Relaxed surfaces of RhB (P-6m2)

Miller indices refer to the conventional cell with roughly a = 3.0 Å, c = 2.9 Å. A slab's termination, or an adsorbate's site, needn't be the most stable one. Unless it was free, the lattice is the bulk crystal's, which may come from another functional.

A (11-21) slab (24 B and 24 Rh atoms), relaxed in r2SCAN:
48
Lattice="5.1428 0 0 0 6.1937 0 0 0 29.9746" pbc="T T F"
Rh 2.633 0.885 8.008
Rh 5.051 3.996 8.043
B 4.272 5.891 8.183
B 0.893 5.954 8.239
B 3.414 2.773 8.448
Rh 2.535 4.56 9.099
Rh 5.116 1.462 9.187
B 0.82 3.41 9.725
B 3.382 0.299 9.807
Rh 2.507 2.215 10.485
Rh 5.12 5.293 10.511
B 3.364 4.117 11.042
B 0.81 1.01 11.086
Rh 5.077 2.883 11.741
Rh 2.525 5.985 11.74
B 3.383 1.688 12.382
B 0.816 4.763 12.402
Rh 5.092 0.483 13.047
Rh 2.528 3.586 13.042
B 0.81 2.388 13.677
B 3.382 5.486 13.684
Rh 2.523 1.187 14.342
Rh 5.091 4.276 14.344
B 3.383 3.076 14.986
B 0.812 6.176 14.988
Rh 5.095 1.872 15.633
Rh 2.519 4.976 15.631
B 3.382 0.67 16.297
B 0.811 3.766 16.291
Rh 2.521 2.575 16.927
Rh 5.099 5.666 16.932
B 0.812 1.37 17.593
B 3.387 4.489 17.572
Rh 2.506 0.176 18.233
Rh 5.097 3.267 18.235
B 3.381 2.048 18.889
B 0.793 5.136 18.933
Rh 5.078 0.844 19.489
Rh 2.549 3.959 19.464
B 0.811 2.76 20.167
B 3.391 5.842 20.249
Rh 2.545 1.596 20.788
Rh 5.107 4.692 20.876
B 0.843 0.285 21.526
B 3.464 3.299 21.736
B 1.701 3.361 21.792
Rh 2.479 5.256 21.931
Rh 0.062 2.173 21.966

A (11-22) slab (15 B and 15 Rh atoms), relaxed in r2SCAN:
30
Lattice="4.0252 0 0 0 5.1428 0 0 0 28.3733" pbc="T T F"
Rh 0.852 2.51 7.36
B 1.825 0.838 7.825
B 1.797 4.266 7.792
Rh 3.786 5.129 8.293
Rh 2.779 2.517 9.227
B 0.715 3.363 9.15
B 3.722 0.803 10.168
Rh 1.726 5.055 10.218
Rh 0.663 2.493 11.196
B 2.673 3.356 11.166
B 1.614 0.794 12.177
Rh 3.629 5.071 12.198
Rh 2.553 2.505 13.189
B 0.54 3.364 13.179
B 3.492 0.796 14.187
Rh 1.48 5.078 14.187
Rh 0.407 2.505 15.185
B 2.42 3.364 15.194
B 1.346 0.794 16.196
Rh 3.355 5.071 16.175
Rh 2.297 2.493 17.177
B 0.286 3.356 17.207
B 3.263 0.803 18.205
Rh 1.234 5.055 18.155
Rh 0.181 2.517 19.147
B 2.245 3.363 19.223
Rh 3.199 5.129 20.08
B 1.135 0.838 20.549
B 1.162 4.266 20.582
Rh 2.108 2.51 21.014

A (10-10) slab (24 B and 24 Rh atoms), relaxed in r2SCAN with the first 24 atoms held:
48
Lattice="5.4356 0 0 2.7178 5.9384 0 0 0 29.7684" pbc="T T F"
Rh 0 0 11.456
Rh 2.718 0 11.456
Rh 2.718 2.969 11.456
Rh 5.436 2.969 11.456
B 1.359 1.485 12.313
B 4.077 1.485 12.313
B 4.077 4.454 12.313
B 6.794 4.454 12.313
Rh 2.718 1.485 14.027
Rh 5.436 1.485 14.027
Rh 2.718 4.454 14.027
Rh 5.436 4.454 14.027
B 1.359 0 14.884
B 4.077 0 14.884
B 1.359 2.969 14.884
B 4.077 2.969 14.884
Rh 0 0 16.598
Rh 2.718 0 16.598
Rh 2.718 2.969 16.598
Rh 5.436 2.969 16.598
B 1.359 1.485 17.456
B 4.077 1.485 17.456
B 4.077 4.454 17.456
B 6.794 4.454 17.456
B 4.077 2.97 8.015
Rh 2.737 1.537 8.929
Rh 5.416 1.537 8.929
Rh 2.737 4.402 8.929
Rh 5.416 4.402 8.929
B 4.077 0.049 9.609
B 4.077 5.89 9.611
B 1.359 2.97 9.683
B 4.077 2.969 9.816
Rh 2.718 1.486 19.159
Rh 5.436 1.486 19.159
Rh 2.721 4.454 19.162
Rh 5.432 4.454 19.162
B 4.077 0.012 20.027
B 1.359 2.959 20.031
B 4.077 2.993 20.066
B 4.077 5.916 20.063
Rh 2.685 2.972 21.731
Rh 5.469 2.972 21.731
Rh 5.468 5.937 21.727
Rh 8.121 5.937 21.727
B 1.359 1.469 22.3
B 4.077 1.5 22.298
B 6.794 4.456 22.405
